Relaxed point defects in AgNa3O2 (Ibam)

Each is one defect in a periodic cell, named by the atoms that it adds and removes. Nearby atoms may have rearranged, and its site needn't be the most stable one. Unless it was free, the lattice is the bulk crystal's, which may come from another functional.

One Ag vacancy (Ag9Na30O20), relaxed in r2SCAN:
59
Lattice="8.1483 -5.4213 2.9411 8.1483 5.4213 2.9411 -2.7161 16.2639 8.8233" pbc="T T T"
Na 2.596 0.055 1.412
Na 0.067 2.495 1.397
O 6.908 -1.479 2.937
Ag 5.399 -0.042 2.928
O 6.511 3.817 2.947
O 3.9 1.393 2.952
O 1.251 3.981 2.959
Ag 2.743 5.429 2.953
Na 8.086 2.922 4.343
Na 10.91 -2.552 4.412
Na 8.152 0.001 4.41
Na 5.389 2.544 4.416
Na 10.854 2.623 4.427
Na 5.533 5.354 4.358
Na 2.727 8.029 4.402
O 6.91 1.447 5.897
O 12.367 1.465 5.887
O 4.178 3.948 5.903
O 9.611 3.958 5.876
Ag 2.716 5.421 5.882
Ag 8.146 5.42 5.915
O 6.676 6.877 5.881
O 3.951 9.37 5.878
Ag -0.002 10.857 5.895
Na 8.145 2.812 7.332
Na 5.426 5.415 7.338
Na 10.845 5.405 7.344
Na 8.149 8.04 7.33
Na 10.863 8.228 7.347
Na -0.026 13.47 7.339
Na 13.607 2.794 7.366
Na 2.717 8.036 7.359
Na 5.432 8.224 7.375
Na 8.154 10.848 7.367
Na 2.735 10.859 7.361
Na 5.436 13.452 7.374
Ag 13.583 5.407 8.811
O 9.629 6.894 8.827
O 6.904 9.386 8.824
Ag 5.434 10.844 8.791
O 3.969 12.306 8.829
O 9.403 12.316 8.803
O 1.214 14.799 8.819
O 6.67 14.817 8.809
Na 10.854 8.235 10.303
Na 8.048 10.91 10.348
Na 2.726 13.641 10.279
Na 8.192 13.72 10.289
Na 5.428 16.263 10.296
Na 2.67 18.816 10.293
Na 5.495 13.342 10.363
O 12.33 12.283 11.747
Ag 10.838 10.835 11.753
O 7.069 12.447 11.759
O 9.681 14.87 11.754
Ag 8.181 16.306 11.777
O 6.672 17.743 11.769
Na 13.514 13.769 13.308
Na 10.984 16.209 13.294
